Relaxed structures: Fm-3m Ag(111) on F-43m GaSb(111)A

9 cells of Ag(111) on 4 of GaSb(111)A, with [1-10] along [10-1]; the film is strained by −0.2% and −0.2% in the plane and +0.3% along its normal. The learned potential PET-MAD placed the film on the substrate, for up to three pairs of terminations. DFT then relaxed up to 6 Å on each side of the interface, with the rest of the substrate held and the rest of the film rigid, and the same atoms of each slab alone.

The interface (Ag45Ga28Sb28), relaxed in r2SCAN+rVV10:
101
Lattice="8.6404 0 0 -4.3202 7.4828 0 0 0 48" pbc="T T F"
Ga 6.496 1.234 6.641
Sb -2.151 6.231 7.757
Sb -0.083 2.436 8.024
Sb 4.427 2.434 8.018
Sb 2.173 6.338 8.024
Ga 2.172 3.735 8.598
Ga -2.151 3.876 8.946
Ga -4.188 7.411 8.946
Ga -0.111 7.408 8.944
Sb 2.162 3.74 11.412
Sb -2.159 3.747 11.586
Sb -4.312 7.479 11.584
Sb -0.005 7.479 11.583
Ga 2.16 1.247 12.419
Ga 6.48 1.247 12.419
Ga 0 4.989 12.419
Ga 4.32 4.989 12.419
Sb 2.16 1.247 15.065
Sb 6.48 1.247 15.065
Sb 0 4.989 15.065
Sb 4.32 4.989 15.065
Ga 0 2.494 15.947
Ga 4.32 2.494 15.947
Ga -2.16 6.236 15.947
Ga 2.16 6.236 15.947
Sb 0 2.494 18.592
Sb 4.32 2.494 18.592
Sb -2.16 6.236 18.592
Sb 2.16 6.236 18.592
Ga 0 0 19.474
Ga 4.32 0 19.474
Ga -2.16 3.741 19.474
Ga 2.16 3.741 19.474
Sb 0 0 22.119
Sb 4.32 0 22.119
Sb -2.16 3.741 22.119
Sb 2.16 3.741 22.119
Ga 2.16 1.247 23.001
Ga 6.48 1.247 23.001
Ga 0 4.989 23.001
Ga 4.32 4.989 23.001
Sb 2.142 1.235 25.638
Sb 6.515 1.225 25.638
Sb 4.32 5.007 25.638
Sb -0.012 4.995 25.694
Ga 4.329 2.487 26.369
Ga 0.004 2.498 26.566
Ga -2.177 6.243 26.59
Ga 2.158 6.228 26.568
Sb 4.366 2.461 29.012
Sb 0.027 2.192 29.269
Sb 2.424 6.347 29.273
Sb -2.553 6.454 29.285
Ga 2.127 3.749 29.716
Ga -2.045 3.835 29.67
Ga -0.033 7.327 29.67
Ag 4.331 2.47 31.932
Ag 0.019 4.959 31.945
Ag 4.325 7.461 31.863
Ag 1.46 2.465 32.009
Ag 7.213 2.467 31.967
Ag 2.899 4.958 32.012
Ag 5.77 4.961 31.99
Ag -1.427 7.46 31.989
Ag 1.455 7.458 31.969
Ag -0.011 1.631 34.305
Ag 2.881 1.645 34.321
Ag 5.754 1.648 34.303
Ag -1.438 4.142 34.312
Ag 1.426 4.146 34.324
Ag 4.32 4.137 34.322
Ag -2.9 6.644 34.303
Ag -0.003 6.629 34.312
Ag 2.886 6.649 34.306
Ag 1.399 0.836 36.647
Ag 4.279 0.836 36.647
Ag 7.159 0.836 36.647
Ag -0.042 3.331 36.647
Ag 2.839 3.331 36.647
Ag 5.719 3.331 36.647
Ag -1.482 5.825 36.647
Ag 1.399 5.825 36.647
Ag 4.279 5.825 36.647
Ag 2.84 0.001 39.003
Ag 5.72 0.001 39.003
Ag 8.6 0.001 39.003
Ag 1.4 2.495 39.003
Ag 4.28 2.495 39.003
Ag 7.16 2.495 39.003
Ag -0.04 4.99 39.003
Ag 2.84 4.99 39.003
Ag 5.72 4.99 39.003
Ag -0.04 1.667 41.369
Ag 2.84 1.667 41.369
Ag 5.72 1.667 41.369
Ag -1.48 4.161 41.369
Ag 1.4 4.161 41.369
Ag 4.28 4.161 41.369
Ag -2.92 6.655 41.369
Ag -0.04 6.655 41.369
Ag 2.84 6.655 41.369

The strained slab of Fm-3m Ag(111) alone (Ag45), relaxed in r2SCAN+rVV10:
45
Lattice="8.6404 0 0 -4.3202 7.4828 0 0 0 23.04" pbc="T T F"
Ag 1.438 2.473 6.806
Ag 4.318 2.475 6.802
Ag 7.199 2.474 6.805
Ag -0.002 4.968 6.802
Ag 2.878 4.968 6.806
Ag 5.758 4.969 6.805
Ag -1.442 7.462 6.804
Ag 1.439 7.463 6.805
Ag 4.318 7.463 6.795
Ag 0.001 1.638 9.171
Ag 2.883 1.641 9.172
Ag 5.761 1.641 9.172
Ag -1.438 4.136 9.172
Ag 1.442 4.134 9.173
Ag 4.322 4.133 9.172
Ag -2.882 6.631 9.169
Ag 0.002 6.628 9.172
Ag 2.885 6.631 9.169
Ag 1.443 0.808 11.524
Ag 4.323 0.808 11.524
Ag 7.203 0.808 11.524
Ag 0.003 3.302 11.524
Ag 2.883 3.302 11.524
Ag 5.763 3.302 11.524
Ag -1.437 5.797 11.524
Ag 1.443 5.797 11.524
Ag 4.323 5.797 11.524
Ag 1.444 2.467 13.88
Ag 4.324 2.467 13.88
Ag 7.204 2.467 13.88
Ag 0.004 4.961 13.88
Ag 2.884 4.961 13.88
Ag 5.764 4.961 13.88
Ag -1.436 7.455 13.88
Ag 1.444 7.455 13.88
Ag 4.324 7.455 13.88
Ag 0.004 1.638 16.245
Ag 2.884 1.638 16.245
Ag 5.764 1.638 16.245
Ag -1.436 4.133 16.245
Ag 1.444 4.133 16.245
Ag 4.324 4.133 16.245
Ag -2.876 6.627 16.245
Ag 0.004 6.627 16.245
Ag 2.884 6.627 16.245

The interface (Ag45Ga28Sb28), relaxed in r2SCAN+rVV10:
101
Lattice="8.6404 0 0 -4.3202 7.4828 0 0 0 48" pbc="T T F"
Sb 4.328 2.41 6.574
Sb -2.087 6.268 6.579
Sb 2.109 6.266 6.585
Ga 2.681 4.026 7.802
Ga 5.975 4.029 7.802
Ga 4.331 6.895 7.804
Ga 0.008 7.478 7.776
Sb 0.008 0.006 10.396
Sb -2.148 3.733 10.397
Sb 2.162 3.735 10.398
Sb 0.007 7.478 10.424
Ga 2.177 1.242 11.291
Ga 6.477 1.24 11.291
Ga 0.006 4.994 11.291
Ga 4.328 4.988 11.306
Sb 2.16 1.247 13.949
Sb 6.48 1.247 13.949
Sb 0 4.989 13.949
Sb 4.32 4.989 13.949
Ga 0 2.494 14.831
Ga 4.32 2.494 14.831
Ga -2.16 6.236 14.831
Ga 2.16 6.236 14.831
Sb 0 2.494 17.476
Sb 4.32 2.494 17.476
Sb -2.16 6.236 17.476
Sb 2.16 6.236 17.476
Ga 0 0 18.358
Ga 4.32 0 18.358
Ga -2.16 3.741 18.358
Ga 2.16 3.741 18.358
Sb 0 0 21.003
Sb 4.32 0 21.003
Sb -2.16 3.741 21.003
Sb 2.16 3.741 21.003
Ga 2.16 1.247 21.885
Ga 6.48 1.247 21.885
Ga 0 4.989 21.885
Ga 4.32 4.989 21.885
Sb 2.16 1.247 24.531
Sb 6.48 1.247 24.531
Sb 0 4.989 24.531
Sb 4.32 4.989 24.531
Ga -0.031 2.481 25.387
Ga 4.34 2.487 25.378
Ga 2.16 6.268 25.383
Ga -2.166 6.234 25.536
Ga 2.186 3.725 27.829
Sb -0.138 2.443 28.04
Sb 4.507 2.395 28.044
Sb 2.162 6.408 28.04
Sb -2.234 6.24 28.263
Ga -0.049 7.444 29.272
Ga 8.609 0.051 29.386
Ga -2.142 3.763 29.375
Sb 2.286 3.865 30.397
Ag 2.387 7.34 31.642
Ag -0.496 2.352 31.667
Ag 5.27 2.361 31.666
Ag -1.96 4.832 31.834
Ag -0.476 7.344 31.839
Ag -3.402 7.314 31.858
Ag 3.921 4.922 32.142
Ag 0.786 4.939 32.21
Ag 2.368 2.11 32.258
Ag 5.29 0.666 34.212
Ag 8.134 0.657 34.211
Ag 6.712 3.128 34.235
Ag 2.387 0.583 34.415
Ag 0.911 3.128 34.385
Ag 3.865 3.137 34.376
Ag -0.539 5.663 34.396
Ag 2.392 5.673 34.378
Ag 5.297 5.653 34.361
Ag 0.976 1.458 36.676
Ag 3.856 1.458 36.676
Ag 6.736 1.458 36.676
Ag -0.464 3.953 36.676
Ag 2.416 3.953 36.676
Ag 5.296 3.953 36.676
Ag -1.904 6.447 36.676
Ag 0.976 6.447 36.676
Ag 3.856 6.447 36.676
Ag -0.46 2.289 39.032
Ag 2.42 2.289 39.032
Ag 5.3 2.289 39.032
Ag -1.9 4.783 39.032
Ag 0.98 4.783 39.032
Ag 3.86 4.783 39.032
Ag -3.34 7.278 39.032
Ag -0.46 7.278 39.032
Ag 2.42 7.278 39.032
Ag 2.418 0.628 41.398
Ag 5.298 0.628 41.398
Ag 8.178 0.628 41.398
Ag 0.977 3.122 41.398
Ag 3.858 3.122 41.398
Ag 6.738 3.122 41.398
Ag -0.463 5.616 41.398
Ag 2.418 5.616 41.398
Ag 5.298 5.616 41.398
